Relaxed point defects in TaSi2 (P6422)

Each is one defect in a periodic cell, named by the atoms that it adds and removes. Nearby atoms may have rearranged, and its site needn't be the most stable one. Unless it was free, the lattice is the bulk crystal's, which may come from another functional.

Sb in place of one Si atom (SbSi47Ta24), relaxed in r2SCAN:
72
Lattice="4.7795 8.2783 0 4.7795 -8.2783 0 0 0 -13.1106" pbc="T T T"
Si 2.394 -2.816 -13.105
Ta 2.42 -0.029 -13.106
Si 7.115 2.87 -13.086
Si 6.034 -4.781 -10.916
Si 3.522 -3.483 -10.912
Ta 1.194 -2.067 -10.913
Ta 5.977 -2.069 -10.923
Si 3.659 -0.661 -10.916
Si 8.409 -0.66 -10.917
Si 5.912 0.656 -10.922
Ta 3.579 2.067 -10.923
Ta 8.321 2.088 -10.854
Si 6.01 3.496 -10.907
Si 3.521 4.793 -10.922
Si 1.216 0.604 -10.824
Ta 5.971 -6.202 -8.729
Si 3.519 -4.778 -8.719
Si 6.031 -3.478 -8.738
Ta 3.583 -2.066 -8.733
Si 1.135 -0.677 -8.709
Si 5.916 -0.656 -8.737
Si 8.423 0.649 -8.725
Si 3.648 0.657 -8.734
Ta 5.974 2.07 -8.737
Si 3.522 3.484 -8.738
Si 6.031 4.797 -8.731
Ta 3.585 6.207 -8.74
Si 4.779 -6.964 -6.555
Ta 4.779 -4.135 -6.555
Si 2.391 -2.826 -6.55
Si 7.168 -2.826 -6.56
Si 4.779 -1.308 -6.555
Ta 2.392 0.002 -6.555
Ta 7.167 0.002 -6.556
Si 4.779 1.317 -6.555
Si 2.393 2.828 -6.556
Si 7.166 2.828 -6.554
Ta 4.779 4.14 -6.555
Si 4.779 6.96 -6.555
Ta 3.588 -6.202 -4.382
Si 6.04 -4.778 -4.392
Si 3.528 -3.478 -4.373
Ta 5.976 -2.066 -4.378
Si 3.643 -0.656 -4.374
Si 8.424 -0.677 -4.401
Si 1.136 0.649 -4.386
Si 5.911 0.657 -4.377
Ta 3.585 2.07 -4.374
Si 6.037 3.484 -4.372
Si 3.528 4.797 -4.38
Ta 5.974 6.207 -4.371
Si 8.343 0.604 -2.286
Ta 1.238 2.088 -2.257
Si 3.525 -4.781 -2.194
Si 6.037 -3.483 -2.199
Ta 3.582 -2.069 -2.187
Si 1.15 -0.66 -2.194
Si 5.9 -0.661 -2.194
Si 3.647 0.656 -2.189
Ta 5.98 2.067 -2.187
Si 3.549 3.496 -2.204
Si 6.038 4.793 -2.189
Ta 3.585 6.211 -2.198
Sb 4.779 -6.94 0
Ta 4.779 -4.092 0
Si 7.165 -2.816 -0.006
Si 4.779 -1.321 0
Ta 7.139 -0.029 -0.005
Si 4.779 1.307 0
Si 2.444 2.87 -0.025
Ta 4.779 4.143 0
Si 4.779 6.855 0

Ir in place of one Ta atom (IrSi48Ta23), relaxed in r2SCAN:
72
Lattice="4.7795 8.2783 0 4.7795 -8.2783 0 0 0 -13.1106" pbc="T T T"
Ta 4.779 -4.139 -13.105
Si 4.793 1.332 -13.093
Si 4.766 6.946 -13.093
Ta 3.616 -6.217 -10.937
Si 6.03 -4.802 -10.923
Si 3.529 -3.476 -10.923
Ta 5.943 -2.061 -10.937
Si 8.419 -0.658 -10.919
Si 3.617 -0.636 -10.921
Si 1.162 0.636 -10.921
Si 5.919 0.658 -10.919
Ta 3.598 2.081 -10.931
Si 6.022 3.475 -10.923
Si 3.537 4.803 -10.923
Ta 5.961 6.197 -10.931
Si 3.527 -4.805 -8.74
Si 6.032 -3.474 -8.74
Ta 3.581 -2.066 -8.74
Si 1.137 -0.666 -8.735
Si 5.909 -0.66 -8.738
Si 3.642 0.666 -8.735
Si 8.43 0.66 -8.738
Ta 1.199 2.066 -8.74
Ta 5.974 2.068 -8.742
Si 3.521 3.481 -8.737
Si 6.038 4.798 -8.737
Ta 3.585 6.21 -8.742
Si 4.781 -6.963 -6.554
Ta 4.779 -4.139 -6.553
Si 2.39 -2.83 -6.555
Si 7.169 -2.825 -6.555
Si 4.778 -1.315 -6.554
Ta 2.39 0 -6.555
Ta 7.169 0 -6.555
Si 4.778 1.315 -6.556
Si 2.39 2.83 -6.555
Si 7.169 2.825 -6.555
Ta 4.779 4.139 -6.557
Si 4.781 6.963 -6.556
Ta 3.585 -6.21 -4.368
Si 6.038 -4.798 -4.374
Si 3.521 -3.481 -4.374
Ta 1.199 -2.066 -4.37
Ta 5.974 -2.068 -4.368
Si 3.642 -0.666 -4.376
Si 8.43 -0.66 -4.373
Si 1.137 0.666 -4.376
Si 5.909 0.66 -4.373
Ta 3.581 2.066 -4.37
Si 6.032 3.474 -4.371
Si 3.527 4.805 -4.371
Ta 5.961 -6.197 -2.18
Si 3.537 -4.803 -2.188
Si 6.022 -3.475 -2.188
Ta 3.598 -2.081 -2.18
Si 5.919 -0.658 -2.192
Si 1.162 -0.636 -2.189
Si 3.617 0.636 -2.189
Si 8.419 0.658 -2.192
Ta 5.943 2.061 -2.174
Si 3.529 3.476 -2.188
Si 6.03 4.802 -2.188
Ta 3.616 6.217 -2.174
Si 4.766 -6.946 -0.018
Si 2.39 -2.893 0
Si 7.169 -2.817 0
Si 4.793 -1.332 -0.018
Ir 2.39 0 0
Ta 7.169 0 0
Si 7.169 2.817 0
Si 2.39 2.893 0
Ta 4.779 4.139 -0.006

Ir in place of one Si atom (IrSi47Ta24), relaxed in r2SCAN:
72
Lattice="4.7795 8.2783 0 4.7795 -8.2783 0 0 0 -13.1106" pbc="T T T"
Si 7.173 -2.843 -13.109
Ta 7.145 -0.025 -13.099
Si 2.291 2.767 -13.082
Si 1.118 0.672 -10.966
Si 6.014 -4.798 -10.917
Si 3.528 -3.487 -10.918
Ta 5.979 -2.061 -10.928
Si 3.638 -0.651 -10.926
Si 8.426 -0.661 -10.921
Si 5.926 0.662 -10.916
Ta 3.603 2.08 -10.923
Si 6.049 3.477 -10.932
Si 3.531 4.796 -10.927
Ta 5.967 6.203 -10.929
Ta 8.34 2.079 -10.842
Ta 5.96 -6.207 -8.741
Si 3.529 -4.783 -8.713
Si 6.034 -3.479 -8.741
Ta 3.579 -2.063 -8.743
Si 5.914 -0.658 -8.738
Si 1.141 -0.647 -8.75
Si 8.427 0.639 -8.722
Si 3.643 0.66 -8.743
Ta 5.989 2.067 -8.732
Si 3.523 3.48 -8.742
Si 6.025 4.794 -8.736
Ta 3.587 6.199 -8.731
Si 4.779 -6.968 -6.555
Ta 4.779 -4.137 -6.555
Si 2.389 -2.825 -6.56
Si 7.17 -2.825 -6.551
Si 4.779 -1.318 -6.555
Ta 2.396 -0.002 -6.559
Ta 7.163 -0.002 -6.551
Si 4.779 1.312 -6.555
Si 2.39 2.825 -6.562
Ta 4.779 4.142 -6.555
Si 4.779 6.964 -6.555
Si 7.169 2.825 -6.549
Ta 3.599 -6.207 -4.37
Si 6.03 -4.783 -4.398
Si 3.525 -3.479 -4.37
Ta 5.98 -2.063 -4.368
Si 3.645 -0.658 -4.372
Si 8.418 -0.647 -4.361
Si 1.132 0.639 -4.389
Si 5.916 0.66 -4.368
Ta 3.57 2.067 -4.378
Si 6.036 3.48 -4.369
Si 3.534 4.794 -4.375
Ta 5.972 6.199 -4.38
Ta 1.219 2.079 -2.269
Si 3.545 -4.798 -2.194
Si 6.031 -3.487 -2.193
Ta 3.58 -2.061 -2.183
Si 1.133 -0.661 -2.189
Si 5.921 -0.651 -2.184
Si 3.633 0.662 -2.194
Ta 5.956 2.08 -2.188
Si 3.51 3.477 -2.178
Si 6.028 4.796 -2.184
Ta 3.592 6.203 -2.181
Si 8.441 0.672 -2.145
Ir 4.779 -6.943 0
Ta 4.779 -4.096 0
Si 2.386 -2.843 -0.001
Si 4.779 -1.308 0
Ta 2.414 -0.025 -0.012
Si 4.779 1.316 0
Si 7.268 2.767 -0.028
Ta 4.779 4.121 0
Si 4.779 7.052 0

Bi in place of one Ta atom (BiSi48Ta23), relaxed in r2SCAN:
72
Lattice="4.7795 8.2783 0 4.7795 -8.2783 0 0 0 -13.1106" pbc="T T T"
Si 4.933 1.44 -13.044
Si 4.626 6.838 -13.044
Ta 3.596 -6.211 -10.91
Si 6.016 -4.798 -10.899
Si 3.543 -3.481 -10.899
Ta 1.203 -2.074 -10.906
Ta 5.963 -2.067 -10.91
Si 8.405 -0.649 -10.896
Si 5.934 0.649 -10.896
Ta 3.577 2.074 -10.906
Si 6.042 3.483 -10.914
Si 3.517 4.795 -10.914
Si 3.655 -0.682 -10.768
Si 1.124 0.682 -10.768
Ta 5.968 -6.188 -8.689
Si 3.529 -4.808 -8.726
Si 6.03 -3.471 -8.726
Ta 3.591 -2.09 -8.689
Ta 8.359 -2.067 -8.736
Si 1.14 -0.686 -8.702
Si 5.916 -0.666 -8.719
Si 3.639 0.686 -8.702
Si 8.423 0.666 -8.719
Ta 5.979 2.067 -8.736
Si 3.526 3.482 -8.732
Si 6.033 4.796 -8.732
Si 2.39 -2.851 -6.555
Si 7.169 -2.829 -6.555
Ta 2.39 0 -6.555
Ta 7.169 0 -6.555
Si 4.79 1.311 -6.562
Si 7.169 2.829 -6.555
Si 2.39 2.851 -6.555
Ta 4.779 4.139 -6.562
Si 4.769 6.967 -6.562
Si 4.769 -6.967 -6.548
Ta 4.779 -4.139 -6.549
Si 4.79 -1.311 -6.548
Si 6.033 -4.796 -4.378
Si 3.526 -3.482 -4.378
Ta 5.979 -2.067 -4.374
Si 3.639 -0.686 -4.409
Si 8.423 -0.666 -4.391
Si 1.14 0.686 -4.409
Si 5.916 0.666 -4.391
Ta 3.591 2.09 -4.422
Ta 8.359 2.067 -4.374
Si 6.03 3.471 -4.384
Si 3.529 4.808 -4.384
Ta 5.968 6.188 -4.422
Si 1.124 -0.682 -2.343
Si 3.655 0.682 -2.343
Si 3.517 -4.795 -2.197
Si 6.042 -3.483 -2.197
Ta 3.577 -2.074 -2.204
Si 5.934 -0.649 -2.214
Si 8.405 0.649 -2.214
Ta 1.203 2.074 -2.204
Ta 5.963 2.067 -2.201
Si 3.543 3.481 -2.212
Si 6.016 4.798 -2.212
Ta 3.596 6.211 -2.201
Si 4.626 -6.838 -0.067
Si 4.933 -1.44 -0.067
Ta 4.779 -4.139 0
Si 2.39 -2.976 0
Si 7.169 -2.818 0
Bi 2.39 0 0
Ta 7.169 0 0
Si 7.169 2.818 0
Si 2.39 2.976 0
Ta 4.779 4.139 0

Bi in place of one Si atom (BiSi47Ta24), relaxed in r2SCAN:
72
Lattice="4.7795 8.2783 0 4.7795 -8.2783 0 0 0 -13.1106" pbc="T T T"
Si 2.394 -2.813 -13.104
Ta 2.439 -0.045 -13.105
Si 7.099 2.884 -13.076
Si 6.032 -4.778 -10.915
Si 3.52 -3.482 -10.906
Ta 1.194 -2.067 -10.907
Ta 5.978 -2.068 -10.922
Si 3.663 -0.663 -10.911
Si 8.404 -0.66 -10.916
Si 5.909 0.657 -10.92
Ta 3.577 2.066 -10.922
Si 6 3.502 -10.9
Si 3.519 4.792 -10.92
Si 1.251 0.585 -10.796
Ta 8.3 2.095 -10.826
Ta 5.969 -6.2 -8.726
Si 3.516 -4.772 -8.711
Si 6.03 -3.478 -8.738
Ta 3.582 -2.065 -8.729
Si 1.133 -0.683 -8.7
Si 5.915 -0.657 -8.735
Si 8.423 0.646 -8.719
Si 3.65 0.657 -8.732
Ta 5.975 2.07 -8.735
Si 3.52 3.485 -8.738
Si 6.03 4.799 -8.727
Ta 3.585 6.206 -8.74
Si 4.779 -6.964 -6.555
Ta 4.779 -4.133 -6.555
Si 7.168 -2.826 -6.563
Si 4.779 -1.308 -6.555
Ta 2.393 0.002 -6.555
Ta 7.166 0.002 -6.556
Si 4.779 1.318 -6.555
Si 2.395 2.828 -6.557
Si 7.164 2.828 -6.553
Ta 4.779 4.14 -6.555
Si 4.779 6.957 -6.555
Si 2.391 -2.826 -6.548
Ta 3.59 -6.2 -4.385
Si 6.043 -4.772 -4.4
Si 3.529 -3.478 -4.372
Ta 5.977 -2.065 -4.382
Si 3.644 -0.657 -4.375
Si 8.426 -0.683 -4.41
Si 1.136 0.646 -4.391
Si 5.909 0.657 -4.379
Ta 3.584 2.07 -4.376
Si 6.039 3.485 -4.373
Si 3.529 4.799 -4.383
Ta 5.974 6.206 -4.37
Si 8.308 0.585 -2.314
Ta 1.259 2.095 -2.285
Si 3.527 -4.778 -2.195
Si 6.039 -3.482 -2.205
Ta 3.581 -2.068 -2.189
Si 1.155 -0.66 -2.195
Si 5.896 -0.663 -2.199
Si 3.65 0.657 -2.191
Ta 5.982 2.066 -2.189
Si 3.559 3.502 -2.211
Si 6.04 4.792 -2.19
Ta 3.585 6.211 -2.203
Bi 4.779 -6.928 0
Ta 4.779 -4.065 0
Si 7.165 -2.813 -0.007
Si 4.779 -1.323 0
Ta 7.12 -0.045 -0.005
Si 4.779 1.305 0
Si 2.46 2.884 -0.035
Ta 4.779 4.144 0
Si 4.779 6.822 0

V in place of one Ta atom (Si48Ta23V), relaxed in r2SCAN:
72
Lattice="4.7795 8.2783 0 4.7795 -8.2783 0 0 0 -13.1106" pbc="T T T"
Si 4.74 1.293 -13.108
Si 4.819 6.986 -13.108
Si 3.599 -0.642 -10.97
Si 1.18 0.642 -10.97
Ta 3.599 -6.214 -10.935
Si 6.036 -4.798 -10.933
Si 3.523 -3.48 -10.933
Ta 5.96 -2.064 -10.935
Si 8.429 -0.656 -10.929
Si 5.909 0.656 -10.929
Ta 3.587 2.075 -10.92
Si 6.033 3.48 -10.928
Si 3.526 4.798 -10.928
Ta 5.972 6.203 -10.92
Si 3.527 -4.798 -8.745
Si 6.032 -3.481 -8.745
Ta 3.583 -2.067 -8.75
Si 1.136 -0.65 -8.746
Si 5.912 -0.656 -8.746
Si 3.643 0.65 -8.746
Si 8.426 0.656 -8.746
Ta 1.197 2.067 -8.75
Ta 5.973 2.068 -8.742
Si 3.526 3.484 -8.739
Si 6.033 4.794 -8.739
Ta 3.586 6.21 -8.742
Si 4.782 -6.965 -6.556
Ta 4.779 -4.139 -6.558
Si 2.39 -2.822 -6.555
Si 7.169 -2.825 -6.555
Si 4.777 -1.314 -6.556
Ta 2.39 0 -6.555
Ta 7.169 0 -6.555
Si 4.777 1.314 -6.555
Si 2.39 2.822 -6.555
Si 7.169 2.825 -6.555
Ta 4.779 4.139 -6.553
Si 4.782 6.965 -6.555
Ta 3.586 -6.21 -4.369
Si 6.033 -4.794 -4.372
Si 3.526 -3.484 -4.372
Ta 1.197 -2.067 -4.361
Ta 5.973 -2.068 -4.369
Si 3.643 -0.65 -4.365
Si 8.426 -0.656 -4.365
Si 1.136 0.65 -4.365
Si 5.912 0.656 -4.365
Ta 3.583 2.067 -4.361
Si 6.032 3.481 -4.365
Si 3.527 4.798 -4.365
Ta 5.972 -6.203 -2.19
Si 3.526 -4.798 -2.183
Si 6.033 -3.48 -2.183
Ta 3.587 -2.075 -2.19
Si 5.909 -0.656 -2.182
Si 8.429 0.656 -2.182
Ta 5.96 2.064 -2.176
Si 3.523 3.48 -2.178
Si 6.036 4.798 -2.178
Ta 3.599 6.214 -2.176
Si 1.18 -0.642 -2.14
Si 3.599 0.642 -2.14
Si 4.819 -6.986 -0.003
Ta 4.779 -4.139 0.001
Si 2.39 -2.797 0
Si 7.169 -2.825 0
Si 4.74 -1.293 -0.003
V 2.39 0 0
Ta 7.169 0 0
Si 2.39 2.797 0
Si 7.169 2.825 0
Ta 4.779 4.139 -0.001

V in place of one Si atom (Si47Ta24V), relaxed in r2SCAN:
72
Lattice="4.7795 8.2783 0 4.7795 -8.2783 0 0 0 -13.1106" pbc="T T T"
Ta 2.395 0 -13.086
Si 6.005 -4.845 -10.929
Si 3.524 -3.483 -10.91
Ta 5.984 -2.072 -10.924
Si 3.641 -0.654 -10.911
Si 8.434 -0.641 -10.942
Si 1.126 0.67 -10.931
Si 5.929 0.658 -10.922
Ta 3.602 2.073 -10.922
Ta 8.343 2.071 -10.852
Si 6.042 3.478 -10.926
Si 3.527 4.791 -10.926
Ta 5.967 6.2 -10.927
Ta 5.969 -6.209 -8.723
Si 3.527 -4.792 -8.713
Si 6.033 -3.484 -8.744
Ta 3.582 -2.067 -8.735
Si 1.135 -0.653 -8.744
Si 5.914 -0.66 -8.74
Si 8.431 0.639 -8.717
Si 3.647 0.664 -8.737
Ta 5.979 2.069 -8.733
Si 3.522 3.48 -8.74
Si 6.03 4.795 -8.732
Ta 3.587 6.204 -8.74
Si 4.779 -6.976 -6.555
Ta 4.779 -4.14 -6.555
Si 7.169 -2.828 -6.561
Si 4.779 -1.315 -6.555
Ta 2.393 -0.008 -6.558
Ta 7.166 -0.008 -6.552
Si 4.779 1.311 -6.555
Si 2.391 2.825 -6.557
Si 7.168 2.825 -6.553
Ta 4.779 4.14 -6.555
Si 4.779 6.958 -6.555
Si 2.39 -2.828 -6.55
Ta 3.59 -6.209 -4.388
Si 6.032 -4.792 -4.398
Si 3.526 -3.484 -4.366
Ta 5.977 -2.067 -4.375
Si 3.645 -0.66 -4.37
Si 8.424 -0.653 -4.366
Si 1.128 0.639 -4.394
Si 5.912 0.664 -4.374
Ta 3.58 2.069 -4.378
Si 6.037 3.48 -4.37
Si 3.529 4.795 -4.378
Ta 5.972 6.204 -4.371
Ta 1.216 2.071 -2.259
Si 3.554 -4.845 -2.182
Si 6.035 -3.483 -2.2
Ta 3.575 -2.072 -2.187
Si 5.918 -0.654 -2.2
Si 1.125 -0.641 -2.168
Si 3.63 0.658 -2.189
Si 8.433 0.67 -2.179
Ta 5.957 2.073 -2.189
Si 3.517 3.478 -2.185
Si 6.032 4.791 -2.185
Ta 3.592 6.2 -2.184
V 4.779 -6.793 0
Ta 4.779 -4.116 0
Si 2.381 -2.842 0
Si 7.178 -2.842 0
Si 4.779 -1.304 0
Ta 7.164 0 -0.025
Si 4.779 1.319 0
Si 2.338 2.776 -0.001
Si 7.221 2.776 0.001
Ta 4.779 4.129 0
Si 4.779 7.031 0

Mn in place of one Ta atom (MnSi48Ta23, net moment 2.5 μB), relaxed in r2SCAN:
72
Lattice="4.7795 8.2783 0 4.7795 -8.2783 0 0 0 -13.1106" pbc="T T T"
Ta 4.779 -4.139 -13.107
Si 4.755 1.299 -13.103
Si 4.804 6.979 -13.103
Si 3.586 -0.645 -10.955
Si 1.193 0.645 -10.955
Ta 3.607 -6.216 -10.936
Si 6.032 -4.799 -10.927
Si 3.527 -3.479 -10.927
Ta 5.952 -2.063 -10.936
Si 8.424 -0.659 -10.923
Si 5.915 0.659 -10.923
Ta 3.588 2.075 -10.926
Si 6.031 3.475 -10.929
Si 3.528 4.803 -10.929
Ta 5.971 6.204 -10.926
Si 3.527 -4.803 -8.742
Si 6.032 -3.475 -8.742
Ta 3.583 -2.067 -8.743
Si 1.136 -0.655 -8.743
Si 5.909 -0.659 -8.741
Si 3.644 0.655 -8.743
Si 8.429 0.659 -8.741
Ta 1.197 2.067 -8.743
Ta 5.974 2.068 -8.741
Si 3.524 3.483 -8.738
Si 6.035 4.796 -8.738
Ta 3.585 6.21 -8.741
Si 4.783 -6.964 -6.554
Ta 4.779 -4.139 -6.556
Si 2.39 -2.827 -6.555
Si 7.169 -2.825 -6.555
Si 4.776 -1.315 -6.554
Ta 2.39 0 -6.555
Ta 7.169 0 -6.555
Si 4.776 1.315 -6.556
Si 2.39 2.827 -6.555
Si 7.169 2.825 -6.555
Ta 4.779 4.139 -6.555
Si 4.783 6.964 -6.556
Ta 3.585 -6.21 -4.37
Si 6.035 -4.796 -4.372
Si 3.524 -3.483 -4.372
Ta 1.197 -2.067 -4.368
Ta 5.974 -2.068 -4.37
Si 3.644 -0.655 -4.367
Si 8.429 -0.659 -4.369
Si 1.136 0.655 -4.367
Si 5.909 0.659 -4.369
Ta 3.583 2.067 -4.368
Si 6.032 3.475 -4.368
Si 3.527 4.803 -4.368
Ta 5.971 -6.204 -2.185
Si 3.528 -4.803 -2.182
Si 6.031 -3.475 -2.182
Ta 3.588 -2.075 -2.185
Si 5.915 -0.659 -2.188
Si 1.193 -0.645 -2.156
Si 3.586 0.645 -2.156
Si 8.424 0.659 -2.188
Ta 5.952 2.063 -2.175
Si 3.527 3.479 -2.184
Si 6.032 4.799 -2.184
Ta 3.607 6.216 -2.175
Si 4.804 -6.979 -0.008
Si 2.39 -2.844 0
Si 7.169 -2.82 0
Si 4.755 -1.299 -0.008
Mn 2.39 0 0
Ta 7.169 0 0
Si 2.39 2.844 0
Si 7.169 2.82 0
Ta 4.779 4.139 -0.004

Mn in place of one Si atom (MnSi47Ta24, net moment 3.5 μB), relaxed in r2SCAN:
72
Lattice="4.7795 8.2783 0 4.7795 -8.2783 0 0 0 -13.1106" pbc="T T T"
Ta 2.418 -0.021 -13.102
Si 2.312 2.772 -13.109
Si 5.999 -4.831 -10.937
Si 3.523 -3.483 -10.914
Ta 5.979 -2.072 -10.925
Si 3.637 -0.652 -10.913
Si 8.431 -0.636 -10.945
Si 1.124 0.67 -10.948
Si 5.92 0.658 -10.921
Ta 3.594 2.076 -10.923
Si 6.041 3.48 -10.929
Si 3.524 4.792 -10.928
Ta 5.965 6.2 -10.923
Ta 8.336 2.076 -10.843
Si 1.138 -0.649 -8.751
Ta 5.968 -6.208 -8.732
Si 3.526 -4.786 -8.716
Si 6.034 -3.486 -8.746
Ta 3.581 -2.066 -8.736
Si 5.916 -0.66 -8.74
Si 8.429 0.638 -8.722
Si 3.646 0.66 -8.74
Ta 5.982 2.069 -8.734
Si 3.522 3.484 -8.743
Si 6.027 4.794 -8.736
Ta 3.587 6.204 -8.743
Si 4.779 -6.972 -6.555
Ta 4.779 -4.138 -6.555
Si 2.387 -2.825 -6.551
Si 7.172 -2.825 -6.56
Si 4.779 -1.315 -6.555
Ta 2.393 -0.003 -6.56
Ta 7.166 -0.003 -6.551
Si 4.779 1.312 -6.555
Si 2.392 2.825 -6.558
Si 7.167 2.825 -6.553
Ta 4.779 4.138 -6.555
Si 4.779 6.961 -6.555
Ta 3.591 -6.208 -4.379
Si 6.033 -4.786 -4.394
Si 3.525 -3.486 -4.365
Ta 5.978 -2.066 -4.375
Si 3.643 -0.66 -4.37
Si 8.421 -0.649 -4.36
Si 1.13 0.638 -4.389
Si 5.913 0.66 -4.37
Ta 3.577 2.069 -4.377
Si 6.037 3.484 -4.368
Si 3.532 4.794 -4.375
Ta 5.972 6.204 -4.368
Ta 1.223 2.076 -2.267
Si 3.56 -4.831 -2.174
Si 6.036 -3.483 -2.196
Ta 3.58 -2.072 -2.185
Si 5.922 -0.652 -2.198
Si 1.128 -0.636 -2.165
Si 3.639 0.658 -2.19
Si 8.435 0.67 -2.162
Ta 5.964 2.076 -2.188
Si 3.518 3.48 -2.182
Si 6.035 4.792 -2.182
Ta 3.594 6.2 -2.188
Mn 4.779 -6.894 0
Ta 4.779 -4.072 0
Si 2.379 -2.833 0
Si 7.18 -2.833 0
Si 4.779 -1.305 0
Ta 7.141 -0.021 -0.009
Si 4.779 1.32 0
Si 7.247 2.772 -0.001
Ta 4.779 4.13 0
Si 4.779 7.018 0
